Relaxed point defects in In2HfS3 (P21/m)

Each is one defect in a periodic cell, named by the atoms that it adds and removes. Nearby atoms may have rearranged, and its site needn't be the most stable one. Unless it was free, the lattice is the bulk crystal's, which may come from another functional.

One S vacancy (Hf8In16S23, charge +2), loosely relaxed in r2SCAN+rVV10:
47
Lattice="-7.2159 0 -8.976 8.916 -7.3526 0.1219 -8.916 -7.3526 -0.1219" pbc="T T T"
S -10.186 -10.131 -8.953
S -10.144 -6.436 -8.987
S -10.188 -2.739 -8.954
S -1.101 -6.43 -8.721
Hf -11.19 -8.256 -7.534
Hf -11.19 -4.616 -7.533
In -7.609 -2.758 -7.354
In -7.602 -10.109 -7.346
Hf -2.315 -8.314 -7.295
In -7.468 -6.429 -7.27
Hf -2.314 -4.551 -7.288
In 1.545 -6.429 -7.099
S -12.257 -6.435 -6.164
S -3.384 -10.15 -6.008
S -9.199 -8.281 -6.027
S -3.345 -6.435 -5.978
S -9.2 -4.588 -6.027
S -3.39 -2.715 -6.008
S -0.274 -8.275 -5.886
S -0.271 -4.594 -5.882
In -5.588 -11.884 -5.155
In -5.835 -8.291 -4.959
In 3.323 -8.331 -5.038
In -5.842 -4.574 -4.959
In -10.346 -6.436 -4.119
In -1.41 -10.094 -4.023
In -1.41 -6.44 -3.976
In -1.416 -2.778 -4.027
S -6.985 -10.231 -3.098
S -6.959 -6.435 -3.125
S -3.901 -11.998 -3
S 1.929 -9.994 -2.975
S -3.885 -8.298 -2.994
S -3.89 -4.572 -2.994
S 5.006 -8.224 -2.889
In -8.584 -8.262 -1.761
Hf -4.931 -6.437 -1.658
In 0.323 -11.965 -1.646
Hf -4.969 -10.129 -1.645
Hf 3.946 -10.089 -1.523
In 0.07 -4.416 -1.456
In 0.086 -8.463 -1.424
Hf 4.345 -6.439 -1.298
S -5.984 -8.283 -0.187
S 2.934 -11.939 -0.068
S 2.979 -8.175 -0.082
S 2.984 -4.698 -0.086

One Hf vacancy (Hf7In16S24, charge -4), relaxed in r2SCAN+rVV10:
47
Lattice="-7.2159 0 -8.976 8.916 -7.3526 0.1219 -8.916 -7.3526 -0.1219" pbc="T T T"
S -10.138 -10.093 -8.973
S -10.137 -2.775 -8.977
S -10.141 -6.434 -8.921
S -1.17 -6.435 -8.867
Hf -11.201 -8.3 -7.475
Hf -2.306 -8.202 -7.515
Hf -2.304 -4.671 -7.514
Hf -11.2 -4.567 -7.477
In 1.174 -6.431 -7.372
In -7.444 -10.158 -7.218
In -7.62 -6.435 -7.198
In -7.441 -2.707 -7.224
S -3.315 -10.064 -6.051
S -12.282 -6.431 -6.137
S -3.313 -6.435 -6.064
S -9.216 -8.302 -5.983
S -0.279 -8.285 -5.961
S -9.212 -4.566 -5.987
S -0.281 -4.582 -5.955
S -3.315 -2.802 -6.05
In -5.65 -8.279 -5.01
In -5.643 -4.587 -5.015
In -5.827 -11.951 -4.916
In 3.082 -8.269 -4.797
In -1.058 -6.435 -4.025
In -1.646 -10.117 -3.881
In -1.648 -2.753 -3.879
In -1.961 -13.79 -3.618
S 1.82 -6.434 -3.254
S -3.842 -11.798 -3.087
S -6.962 -10.101 -3.067
S -6.945 -6.436 -3.069
S 5.069 -8.422 -2.97
S -3.855 -8.236 -2.97
S -3.856 -4.633 -2.97
S 1.956 -10.124 -2.948
In -8.647 -8.294 -1.849
In 0.27 -11.937 -1.734
Hf -4.914 -10.179 -1.623
Hf -4.915 -6.436 -1.591
Hf 4 -10.04 -1.5
In 0.562 -8.184 -1.524
In 0.566 -4.687 -1.516
S -5.955 -8.251 -0.15
S 2.963 -11.969 -0.029
S 2.932 -8.381 -0.027
S 2.934 -4.487 -0.026

One In vacancy (Hf8In15S24, charge -1), loosely relaxed in r2SCAN+rVV10:
47
Lattice="-7.2159 0 -8.976 8.916 -7.3526 0.1219 -8.916 -7.3526 -0.1219" pbc="T T T"
S -10.16 -6.431 -8.951
S -10.154 -10.103 -8.941
S -1.241 -6.427 -8.858
S -10.152 -2.758 -8.944
Hf -11.212 -8.267 -7.49
Hf -11.208 -4.592 -7.489
Hf -2.214 -8.248 -7.351
In -7.506 -10.185 -7.341
In -7.51 -6.434 -7.343
Hf -2.22 -4.614 -7.348
In -7.506 -2.678 -7.347
S -12.249 -6.428 -6.116
S -3.341 -10.1 -6.025
S -9.177 -8.268 -6.031
S -3.33 -6.434 -6.008
S -9.172 -4.594 -6.031
S -3.344 -2.757 -6.026
S -0.264 -8.281 -5.864
S -0.264 -4.583 -5.87
In -5.848 -11.982 -5.006
In -5.756 -8.28 -4.99
In -5.758 -4.582 -4.99
In 3.052 -8.232 -4.882
In -1.403 -10.095 -4.055
In -10.355 -6.431 -4.127
In -1.342 -6.431 -4.072
In -1.412 -2.776 -4.06
S -6.961 -10.098 -3.066
S -6.935 -6.429 -3.106
S -3.912 -11.948 -2.98
S -3.86 -8.275 -2.972
S -3.863 -4.588 -2.97
S 1.954 -10.118 -2.944
S 5.003 -8.265 -2.859
S 1.926 -6.43 -2.943
In -8.639 -8.251 -1.758
In 0.288 -11.968 -1.617
Hf -4.935 -10.114 -1.615
In 0.268 -8.281 -1.627
Hf -4.918 -6.433 -1.632
In 0.27 -4.578 -1.63
Hf 3.981 -10.095 -1.492
Hf 3.959 -6.43 -1.469
S -5.976 -8.259 -0.15
S 2.943 -11.959 -0.029
S 2.948 -8.277 -0.016
S 2.948 -4.582 -0.018

One interstitial S atom (Hf8In16S25, charge -2), loosely relaxed in r2SCAN+rVV10:
49
Lattice="-7.2159 0 -8.976 8.916 -7.3526 0.1219 -8.916 -7.3526 -0.1219" pbc="T T T"
S -13.023 -8.267 -9.025
S -10.203 -2.722 -8.961
S -1.292 -6.464 -8.839
S -8.04 -8.265 -8.578
Hf -10.56 -8.268 -7.656
Hf -11.246 -4.597 -7.49
Hf -2.308 -8.272 -7.382
Hf -2.333 -4.59 -7.364
In -7.565 -2.749 -7.372
In 1.348 -6.439 -7.254
In -7.123 -10.129 -6.987
In -7.127 -6.414 -6.97
S -12.066 -6.549 -6.223
S -9.173 -4.583 -6.104
S -3.149 -2.634 -6.1
S -3.407 -10.105 -6.003
S -3.405 -6.437 -5.999
S -0.257 -4.602 -5.976
S -0.297 -8.272 -5.882
S -9.098 -8.269 -5.626
In 3.39 -8.265 -5.076
In -5.841 -12.208 -4.943
In -5.737 -8.276 -4.884
In -5.823 -4.326 -4.949
In -10.399 -6.331 -4.095
In -1.539 -6.261 -4.061
In -1.559 -10.301 -4.045
In -1.481 -2.854 -3.973
S -7.017 -10.131 -3.101
S -7.012 -6.412 -3.105
S -3.989 -11.974 -2.984
S -3.899 -8.272 -2.952
S -3.977 -4.567 -2.984
S 1.882 -10.073 -2.88
S 5.011 -8.272 -2.856
S 1.873 -6.47 -2.877
In -0.133 -8.277 -2.226
In -8.734 -8.266 -1.895
In 0.231 -11.929 -1.565
Hf -5.038 -10.101 -1.584
Hf -5.035 -6.436 -1.588
In 0.21 -4.615 -1.571
Hf 3.908 -10.084 -1.472
Hf 3.903 -6.459 -1.472
S -2.982 -10.344 -0.135
S -2.98 -6.195 -0.137
S 2.869 -11.928 -0.017
S 2.884 -8.272 0.031
S 2.869 -4.614 -0.016

One interstitial S atom (Hf8In16S25, charge -1, atomic moments summing to 0.6 μB), loosely relaxed in r2SCAN+rVV10:
49
Lattice="-7.2159 0 -8.976 8.916 -7.3526 0.1219 -8.916 -7.3526 -0.1219" pbc="T T T"
S -4.309 -8.271 -8.893
S -10.206 -2.731 -8.924
S -7.902 -8.269 -8.764
S -1.292 -6.455 -8.803
Hf -10.594 -8.271 -7.717
Hf -11.26 -4.607 -7.462
In -7.556 -2.793 -7.365
Hf -2.285 -8.27 -7.334
Hf -2.347 -4.582 -7.343
In 1.36 -6.398 -7.244
In -7.094 -10.154 -7.072
In -7.094 -6.39 -7.061
S -12.08 -6.58 -6.226
S -3.164 -2.607 -6.107
S -3.402 -10.112 -5.959
S -3.401 -6.428 -5.959
S -9.211 -4.572 -6.017
S -0.269 -8.271 -5.866
S -0.295 -4.616 -5.894
S -9.052 -8.269 -5.801
In 3.443 -8.267 -5.151
In -5.897 -12.21 -4.902
In -5.779 -8.273 -4.909
In -5.884 -4.319 -4.906
In -1.523 -10.245 -4.07
In -10.411 -6.41 -4.116
In -1.508 -6.314 -4.085
In -1.494 -2.776 -3.995
S -6.995 -10.132 -3.122
S -6.993 -6.409 -3.123
S -3.972 -12.011 -2.981
S -3.932 -8.271 -2.967
S -3.968 -4.53 -2.982
S 1.817 -10.078 -2.788
S 4.956 -8.27 -2.825
S 1.816 -6.466 -2.796
In -0.091 -8.274 -2.313
In -8.752 -8.266 -1.882
In 0.188 -11.988 -1.568
Hf -5.017 -10.125 -1.599
Hf -5.015 -6.413 -1.602
In 0.176 -4.558 -1.576
Hf 3.904 -10.09 -1.421
Hf 3.901 -6.45 -1.421
S -2.951 -10.358 -0.12
S -5.793 -8.268 -0.08
S -2.952 -6.182 -0.12
S 2.857 -11.941 0.014
S 2.855 -4.6 0.013

One interstitial Hf atom (Hf9In16S24, charge +4), loosely relaxed in r2SCAN+rVV10:
49
Lattice="-7.2159 0 -8.976 8.916 -7.3526 0.1219 -8.916 -7.3526 -0.1219" pbc="T T T"
S -10.111 -10.109 -8.956
S -10.146 -6.405 -8.926
S -10.153 -2.76 -8.908
S -1.23 -6.46 -8.8
In -7.331 -2.742 -8.252
Hf -11.12 -8.279 -7.499
Hf -11.269 -4.627 -7.489
Hf -2.355 -8.244 -7.372
In -7.441 -6.51 -7.397
Hf -2.205 -4.587 -7.375
In -7.473 -10.111 -7.296
In 1.479 -6.351 -7.265
S -12.263 -6.484 -6.084
S -3.333 -10.109 -5.971
S -9.14 -8.262 -5.996
S -3.343 -6.385 -5.96
S -9.154 -4.706 -6.001
S -3.289 -2.754 -5.973
S -0.241 -8.164 -5.882
S -0.228 -4.603 -5.867
Hf 0.955 -10.109 -5.093
In -5.432 -4.619 -5.09
In -5.779 -11.973 -5
In 3.488 -8.253 -4.967
In -5.782 -8.249 -5.004
In -10.35 -6.525 -4.055
In -1.36 -2.754 -4.031
In -1.431 -6.349 -3.93
In -1.9 -10.114 -3.678
S -6.891 -10.11 -3.149
S -6.941 -6.42 -3.068
S -3.837 -11.938 -2.957
S -3.836 -8.286 -2.96
S -3.851 -4.597 -2.957
S 1.913 -10.111 -2.862
S 1.977 -6.447 -2.944
S 5.066 -8.27 -2.835
In -8.531 -8.297 -1.939
In 0.389 -4.572 -1.811
Hf -4.945 -10.109 -1.556
Hf -4.938 -6.451 -1.583
In 0.232 -12.02 -1.504
In 0.229 -8.205 -1.511
Hf 3.978 -6.418 -1.458
Hf 4.062 -10.107 -1.45
S -5.959 -8.281 -0.116
S 2.943 -11.93 -0.013
S 2.938 -8.29 -0.012
S 2.956 -4.587 0.006

One interstitial In atom (Hf8In17S24, charge +3), loosely relaxed in r2SCAN+rVV10:
49
Lattice="-7.2159 0 -8.976 8.916 -7.3526 0.1219 -8.916 -7.3526 -0.1219" pbc="T T T"
S -10.123 -10.119 -8.922
S -10.123 -6.42 -8.922
S -10.162 -2.753 -8.912
S -1.246 -6.437 -8.793
Hf -11.191 -4.573 -7.48
In -7.468 -10.109 -7.352
Hf -11.066 -8.269 -7.411
In -7.471 -6.428 -7.367
Hf -2.272 -4.62 -7.361
Hf -2.286 -8.271 -7.333
In -7.545 -2.825 -6.877
In 1.394 -6.361 -6.723
S -12.278 -6.457 -6.128
S -3.343 -10.125 -5.963
S -9.058 -8.268 -5.973
S -3.34 -6.415 -5.965
S -3.358 -2.73 -6.008
S -9.203 -4.615 -5.916
S -0.287 -8.268 -5.796
S -0.286 -4.574 -5.795
In -5.536 -8.263 -5.142
In -5.75 -4.575 -4.953
In -5.737 -11.965 -4.945
In 3.185 -8.278 -4.743
In -10.687 -6.26 -4.054
In -1.462 -10.061 -3.883
In -1.469 -6.484 -3.88
In -1.777 -2.935 -3.935
S -6.851 -10.146 -3.181
S -6.854 -6.397 -3.175
In -8.724 -8.278 -3.098
S -3.841 -11.993 -2.979
S -3.843 -4.55 -2.983
S 1.961 -10.102 -2.931
S -3.814 -8.271 -2.95
S 1.961 -6.445 -2.931
S 5.071 -8.273 -2.807
In 0.339 -11.988 -1.676
In 0.34 -4.558 -1.685
Hf -4.859 -10.11 -1.607
In 0.283 -8.274 -1.574
Hf -4.861 -6.43 -1.608
Hf 3.945 -10.103 -1.439
Hf 3.945 -6.442 -1.44
S -5.89 -8.271 -0.148
In 0.331 -0.9 -0.077
S 2.955 -11.983 -0.015
S 2.928 -8.272 0.01
S 2.958 -4.558 -0.017

One interstitial In atom (Hf8In17S24, charge +1), relaxed in r2SCAN+rVV10:
49
Lattice="-7.2159 0 -8.976 8.916 -7.3526 0.1219 -8.916 -7.3526 -0.1219" pbc="T T T"
S -4.203 -12.039 -8.899
S -10.107 -10.163 -8.885
S -4.226 -8.332 -8.887
S -10.111 -6.495 -8.891
S -4.2 -4.617 -8.897
S -10.105 -2.822 -8.905
S -1.188 -6.482 -8.784
In -7.493 -9.799 -7.821
In -7.55 -6.777 -7.774
In -7.033 -0.957 -7.78
In -6.712 -12.685 -7.455
In -6.656 -3.923 -7.456
Hf -11.174 -8.331 -7.388
Hf -11.112 -4.622 -7.401
Hf -2.177 -8.326 -7.309
Hf -2.19 -4.688 -7.278
S -12.245 -6.48 -6.076
S -9.113 -8.331 -5.954
S -3.328 -2.824 -5.954
S -3.291 -10.157 -5.945
S -3.294 -6.497 -5.942
S -9.109 -4.672 -5.917
S -0.187 -8.33 -5.814
S -0.199 -4.637 -5.779
In -5.778 -8.333 -4.948
In -5.874 -12.012 -4.663
In -5.878 -4.642 -4.657
In 3.036 -8.33 -4.646
In -1.281 -10.186 -4.176
In -10.306 -6.476 -4.239
In -1.289 -6.477 -4.172
In -1.388 -2.83 -4.114
S -6.949 -10.167 -3.006
S -6.949 -6.495 -3.011
S -3.84 -12.035 -2.901
S -3.84 -8.329 -2.919
S -3.839 -4.626 -2.906
S 1.935 -10.17 -2.83
S 5.048 -8.327 -2.768
S 1.936 -6.493 -2.829
In -8.996 -8.334 -2.047
In -0.132 -8.328 -1.924
In -0.017 -12.044 -1.786
In -0.009 -4.622 -1.786
Hf -4.884 -10.16 -1.592
Hf -4.892 -6.494 -1.595
Hf 4.003 -10.141 -1.392
Hf 4 -6.52 -1.393
S -5.891 -8.328 -0.094

One interstitial In atom (Hf8In17S24, charge +2, atomic moments summing to 0.6 μB), loosely relaxed in r2SCAN+rVV10:
49
Lattice="-7.2159 0 -8.976 8.916 -7.3526 0.1219 -8.916 -7.3526 -0.1219" pbc="T T T"
S -10.124 -10.121 -8.934
S -10.125 -6.419 -8.934
S -10.159 -2.747 -8.906
S -1.245 -6.443 -8.785
Hf -11.195 -4.581 -7.48
In -7.483 -10.127 -7.379
Hf -11.071 -8.271 -7.423
In -7.484 -6.407 -7.393
Hf -2.278 -4.61 -7.36
Hf -2.28 -8.272 -7.326
In -7.519 -2.848 -6.914
In 1.414 -6.346 -6.751
S -12.262 -6.456 -6.124
S -3.335 -10.131 -5.958
S -9.049 -8.267 -6.02
S -3.333 -6.41 -5.96
S -3.339 -2.732 -5.999
S -9.201 -4.624 -5.937
S -0.283 -8.273 -5.787
S -0.283 -4.565 -5.82
In -5.559 -8.262 -5.131
In -5.756 -4.582 -4.951
In -5.74 -11.947 -4.946
In 3.191 -8.28 -4.741
In -10.635 -6.206 -4.047
In -1.445 -10.074 -3.89
In -1.454 -6.474 -3.887
In -1.724 -2.992 -3.919
S -6.854 -10.139 -3.173
S -6.851 -6.402 -3.177
In -8.757 -8.271 -3.081
S -3.864 -11.992 -2.969
S -3.811 -8.272 -2.953
S -3.868 -4.551 -2.973
S 1.951 -10.103 -2.907
S 1.952 -6.442 -2.91
S 5.07 -8.274 -2.801
In 0.327 -4.542 -1.651
In 0.327 -12.008 -1.647
Hf -4.873 -10.107 -1.612
In 0.283 -8.271 -1.574
Hf -4.875 -6.434 -1.613
Hf 3.952 -10.096 -1.431
Hf 3.951 -6.448 -1.433
S -5.893 -8.271 -0.142
In 0.285 -0.9 -0.09
S 2.955 -11.983 -0.017
S 2.928 -8.272 0.028
S 2.957 -4.559 -0.017

S in place of one Hf atom (Hf7In16S25, charge -2), loosely relaxed in r2SCAN+rVV10:
48
Lattice="-7.2159 0 -8.976 8.916 -7.3526 0.1219 -8.916 -7.3526 -0.1219" pbc="T T T"
S -10.178 -10.11 -8.956
S -10.148 -6.434 -8.958
S -10.179 -2.752 -8.963
S -0.967 -6.433 -8.521
Hf -11.216 -8.277 -7.478
Hf -11.211 -4.587 -7.483
In -7.421 -10.176 -7.355
Hf -2.3 -8.226 -7.388
Hf -2.295 -4.641 -7.386
In -7.425 -2.674 -7.376
In -7.48 -6.44 -7.35
In 1.245 -6.435 -6.947
S -12.31 -6.428 -6.152
S -9.157 -4.593 -6.065
S -3.327 -10.14 -5.985
S -9.17 -8.268 -6.046
S -3.386 -6.433 -6.017
S -3.332 -2.724 -5.982
S -0.348 -8.379 -5.799
S -0.341 -4.484 -5.8
In -5.911 -11.871 -5.005
In -5.751 -8.305 -4.99
In -5.749 -4.566 -5
In 2.995 -8.353 -4.885
In -10.358 -6.423 -4.181
In -1.376 -10.175 -3.986
In -1.324 -6.432 -3.964
In -1.383 -2.703 -3.978
S 1.645 -6.433 -3.591
S -6.93 -6.435 -3.111
S -3.997 -12.087 -2.997
S -7.024 -10.098 -2.992
S -3.894 -8.33 -2.985
S -3.898 -4.543 -2.983
S 1.891 -10.124 -2.876
S 4.918 -8.131 -2.886
S 4.216 -6.435 -1.833
In -8.67 -8.23 -1.722
Hf -4.89 -6.438 -1.654
In 0.25 -11.997 -1.595
In 0.541 -8.095 -1.622
In 0.542 -4.772 -1.616
Hf -4.989 -10.125 -1.528
Hf 3.924 -10.089 -1.412
S -5.98 -8.226 -0.15
S 2.942 -11.993 -0.034
S 2.946 -8.339 -0.005
S 2.95 -4.528 -0.003

S in place of one Hf atom (Hf7In16S25, charge -4), relaxed in r2SCAN+rVV10:
48
Lattice="-7.2159 0 -8.976 8.916 -7.3526 0.1219 -8.916 -7.3526 -0.1219" pbc="T T T"
S -10.083 -10.039 -8.994
S -10.153 -2.743 -8.998
S -10.086 -6.408 -8.947
S -0.928 -6.37 -8.751
S -4.664 -8.869 -8.459
Hf -2.338 -8.18 -7.596
Hf -2.229 -4.628 -7.568
Hf -11.177 -8.27 -7.486
Hf -11.151 -4.574 -7.482
In -7.4 -2.619 -7.292
In -7.525 -10.133 -7.197
In -7.568 -6.429 -7.214
In 1.296 -6.429 -7.037
S -3.369 -6.397 -6.157
S -12.256 -6.402 -6.141
S -3.244 -2.792 -6.095
S -3.203 -10.082 -5.985
S -9.208 -8.267 -5.965
S -0.357 -8.293 -5.968
S -9.14 -4.539 -6.031
S -0.304 -4.546 -5.893
In -5.728 -11.851 -5.033
In -5.696 -8.265 -4.985
In -5.658 -4.499 -5.021
In 3.15 -8.336 -4.868
In -1.337 -6.378 -4.182
In -1.559 -10.235 -3.909
In -1.594 -2.688 -3.853
S 1.83 -6.424 -3.563
In -1.99 -13.811 -3.529
S -3.759 -1.13 -3.242
S -3.841 -11.809 -3.081
S -6.923 -10.079 -3.074
S -6.907 -6.402 -3.103
S -3.817 -8.212 -3.005
S -3.882 -4.533 -2.974
S 1.934 -10.061 -2.869
In 0.209 -8.071 -2.002
In -8.597 -8.278 -1.817
In 0.296 -11.963 -1.666
In 0.639 -4.77 -1.692
Hf -4.872 -10.14 -1.636
Hf -4.872 -6.407 -1.628
Hf 3.947 -9.966 -1.418
S 3.49 -7.57 -0.762
S -5.911 -8.214 -0.178
S 3 -12.01 -0.029
S 2.952 -4.383 -0.013

S in place of one Hf atom (Hf7In16S25, charge -1, atomic moments summing to 0.7 μB), loosely relaxed in r2SCAN+rVV10:
48
Lattice="-7.2159 0 -8.976 8.916 -7.3526 0.1219 -8.916 -7.3526 -0.1219" pbc="T T T"
S -10.176 -10.11 -8.955
S -10.176 -2.755 -8.959
S -10.156 -6.433 -8.926
S -1.007 -6.432 -8.55
Hf -11.214 -8.288 -7.467
Hf -11.211 -4.578 -7.469
Hf -2.316 -8.215 -7.405
In -7.495 -6.435 -7.378
Hf -2.314 -4.654 -7.405
In -7.471 -2.735 -7.354
In -7.476 -10.127 -7.348
In 1.242 -6.432 -6.879
S -12.288 -6.431 -6.14
S -3.346 -10.128 -5.969
S -9.18 -8.263 -6.02
S -3.379 -6.433 -5.992
S -9.174 -4.602 -6.024
S -3.352 -2.736 -5.969
S -0.343 -8.382 -5.814
S -0.344 -4.483 -5.812
In -5.87 -11.898 -5.043
In -5.747 -8.253 -4.992
In -5.742 -4.611 -4.996
In 3.035 -8.321 -4.921
In -10.324 -6.433 -4.155
In -1.395 -10.16 -3.983
In -1.34 -6.434 -3.963
In -1.404 -2.71 -3.977
S 1.636 -6.433 -3.541
S -6.939 -6.434 -3.07
S -3.962 -12.105 -3.032
S -6.983 -10.1 -3.05
S -3.894 -8.331 -2.953
S -3.894 -4.537 -2.955
S 1.93 -10.121 -2.931
S 4.949 -8.112 -2.916
S 4.225 -6.432 -1.901
In -8.628 -8.263 -1.732
In 0.29 -11.962 -1.605
In 0.517 -8.134 -1.646
Hf -4.88 -6.433 -1.642
In 0.518 -4.73 -1.642
Hf -4.998 -10.133 -1.51
Hf 3.916 -10.086 -1.391
S -5.975 -8.245 -0.148
S 2.942 -11.974 -0.025
S 2.941 -8.321 -0.019
S 2.941 -4.549 -0.019

S in place of one In atom (Hf8In15S25, charge +1), loosely relaxed in r2SCAN+rVV10:
48
Lattice="-7.2159 0 -8.976 8.916 -7.3526 0.1219 -8.916 -7.3526 -0.1219" pbc="T T T"
S -10.136 -10.116 -9.014
S -10.216 -6.456 -8.925
S -1.177 -6.52 -8.876
S -10.218 -2.824 -8.927
In -7.41 -9.881 -7.629
Hf -11.21 -8.298 -7.458
Hf -2.236 -4.671 -7.512
Hf -11.291 -4.634 -7.481
In -7.579 -2.722 -7.427
Hf -2.251 -8.316 -7.334
In -7.575 -6.381 -7.337
S -7.095 -12.712 -6.61
S -12.374 -6.489 -6.121
S -3.456 -10.143 -6.008
S -9.215 -8.273 -6.013
S -3.287 -6.413 -6.045
S -9.259 -4.6 -6.007
S -3.174 -2.905 -6.002
S -0.291 -8.289 -5.861
S -0.027 -4.534 -5.923
In -5.779 -8.239 -5.042
In -5.735 -4.578 -5.027
In 2.942 -8.365 -4.941
In -5.756 -12.061 -4.577
In -10.335 -6.437 -4.201
In -1.429 -10.082 -4.075
In -1.349 -6.409 -4.095
In -1.563 -2.662 -3.803
S -6.88 -10.191 -3.241
S -6.95 -6.464 -3.141
S -3.815 -12.004 -3.024
S -3.856 -8.263 -3.002
S 1.995 -6.481 -2.964
S -3.878 -4.61 -2.961
S 1.897 -10.152 -2.931
S 5.013 -8.364 -2.88
In -8.689 -8.161 -1.772
In 0.13 -8.347 -1.718
In 0.231 -4.628 -1.666
In 0.27 -12.013 -1.619
Hf -4.887 -10.059 -1.634
Hf -4.954 -6.443 -1.643
Hf 3.917 -10.155 -1.491
Hf 4.037 -6.555 -1.471
S -5.992 -8.345 -0.19
S 3.021 -4.63 -0.065
S 2.871 -12.001 -0.043
S 2.939 -8.276 -0.033

Hf in place of one S atom (Hf9In16S23, charge +2), loosely relaxed in r2SCAN+rVV10:
48
Lattice="-7.2159 0 -8.976 8.916 -7.3526 0.1219 -8.916 -7.3526 -0.1219" pbc="T T T"
S -10.131 -10.109 -9.013
S -10.112 -6.355 -8.995
S -10.117 -2.678 -8.977
S -1.156 -6.377 -8.822
In -7.385 -2.925 -7.784
Hf -11.046 -8.227 -7.544
Hf -11.175 -4.535 -7.487
In -7.254 -13.558 -7.369
Hf -2.23 -8.252 -7.315
In -7.512 -6.401 -7.325
Hf -2.203 -4.524 -7.329
In -7.13 -10.153 -7.133
S -12.239 -6.414 -6.201
S -3.254 -10.037 -5.971
S -9.088 -8.22 -6.04
S -3.32 -6.396 -6.005
S -9.156 -4.526 -6.035
S -3.247 -2.662 -6
S -0.067 -8.135 -5.876
S -0.305 -4.53 -5.783
In -5.372 -0.95 -5.661
In -5.882 -4.534 -4.981
In -5.78 -8.303 -4.931
In 2.617 -5.072 -4.304
In -10.336 -6.388 -4.157
In -1.3 -2.649 -3.971
In -1.425 -10.13 -3.899
In -1.72 -6.347 -3.928
Hf 1.017 -7.746 -3.687
S -3.995 -11.951 -3.053
S -6.983 -10.148 -3.1
S -6.983 -6.372 -3.085
S -3.881 -8.212 -2.979
S 4.797 -8.139 -2.97
S -3.881 -4.537 -3.013
S 1.885 -9.95 -2.907
In -8.684 -8.283 -1.723
In 0.222 -11.925 -1.567
Hf -4.939 -10.078 -1.634
Hf -4.974 -6.368 -1.616
In 0.555 -4.99 -1.557
Hf 4.058 -10.021 -1.496
Hf 4.155 -6.377 -1.36
In 0.008 -8.306 -0.854
S -5.922 -8.233 -0.163
S 2.969 -11.842 -0.061
S 3.039 -8.202 0.021
S 2.973 -4.565 -0.018

Hf in place of one S atom (Hf9In16S23, charge +4), relaxed in r2SCAN+rVV10:
48
Lattice="-7.2159 0 -8.976 8.916 -7.3526 0.1219 -8.916 -7.3526 -0.1219" pbc="T T T"
S -10.194 -6.428 -8.968
S -10.197 -10.14 -8.898
S -10.203 -2.725 -8.899
S -1.172 -6.428 -8.683
In -7.504 -10.108 -7.503
Hf -11.16 -8.264 -7.466
In -7.58 -6.421 -7.493
Hf -11.171 -4.603 -7.46
In -7.522 -2.768 -7.529
In -6.073 -13.763 -7.415
Hf -2.398 -8.318 -7.302
Hf -2.4 -4.546 -7.303
S -12.355 -6.435 -6.147
S -3.404 -10.144 -5.953
S -9.152 -8.277 -6.038
S -3.425 -6.429 -5.982
S -9.166 -4.582 -6.03
S -0.25 -8.313 -5.863
S -3.393 -2.712 -5.948
S -0.254 -4.56 -5.847
In -5.924 -8.244 -5.032
In -5.945 -4.613 -5.019
Hf 0.76 -6.441 -4.764
In -5.647 -11.958 -4.702
In 3.275 -8.294 -4.606
In -10.215 -6.435 -4.165
In -1.386 -10.146 -3.96
In -1.381 -2.713 -3.952
In -2.066 -6.431 -3.681
S -6.924 -10.19 -3.109
S -7.023 -6.434 -3.08
S 1.968 -10.019 -2.963
S -3.916 -8.252 -2.973
S -3.921 -4.606 -2.975
S -3.801 -11.955 -2.885
S 5.102 -8.262 -2.771
In -8.739 -8.317 -1.721
In 0.458 -4.781 -1.698
In 0.157 -11.936 -1.602
Hf -4.956 -10.109 -1.579
In 0.428 -8.115 -1.634
Hf -5.037 -6.43 -1.597
Hf 3.955 -10.102 -1.459
Hf 4.274 -6.432 -1.285
S -6.01 -8.274 -0.116
S 2.899 -11.941 0.005
S 2.932 -8.213 -0.041
S 2.931 -4.648 -0.048

Hf in place of one S atom (Hf9In16S23, charge +6), loosely relaxed in r2SCAN+rVV10:
48
Lattice="-7.2159 0 -8.976 8.916 -7.3526 0.1219 -8.916 -7.3526 -0.1219" pbc="T T T"
S -10.1 -10.161 -9.002
S -0.991 -6.513 -8.742
Hf -11.097 -4.669 -7.584
In -7.43 -9.918 -7.545
Hf -11.181 -8.322 -7.517
In 1.775 -6.715 -7.441
Hf -2.242 -4.583 -7.411
Hf -2.184 -8.382 -7.325
In -7.359 -6.419 -7.185
S -12.223 -6.447 -6.193
S -9.038 -4.572 -6.153
In -7.138 -2.618 -6.203
S -3.338 -6.478 -6.072
S -3.285 -10.235 -6.039
S -9.183 -8.302 -6.013
S -0.016 -4.607 -6.019
S -3.3 -2.838 -6.025
S -0.344 -8.255 -5.712
In -5.266 -12.032 -5.419
In -5.824 -8.423 -4.99
In -5.498 -4.822 -4.994
In -10.184 -6.363 -4.181
In -1.463 -2.691 -4.152
In 2.549 -7.724 -4
In -1.777 -6.613 -4.018
In -1.427 -10.247 -3.9
Hf 0.854 -4.981 -3.821
S -6.935 -6.509 -3.171
S -3.923 -12.046 -3.062
S -7.019 -10.319 -3.066
S -3.853 -8.33 -3.052
S 4.95 -8.309 -3.009
S 1.859 -10.056 -2.949
S -3.785 -4.662 -2.945
In -8.588 -8.369 -1.773
In 0.216 -11.987 -1.578
Hf -4.863 -10.213 -1.613
Hf -5.004 -6.517 -1.634
Hf 3.918 -10.15 -1.535
In 0.467 -7.888 -1.259
Hf 4.452 -6.504 -1.346
In -1.112 -4.522 -1.343
S -5.953 -8.384 -0.201
S 2.965 -11.985 -0.058
S 3.074 -8.235 -0.088
S -2.883 -6.518 -0.067
S 3.082 -4.764 -0.073
S -2.895 -2.787 -0.104
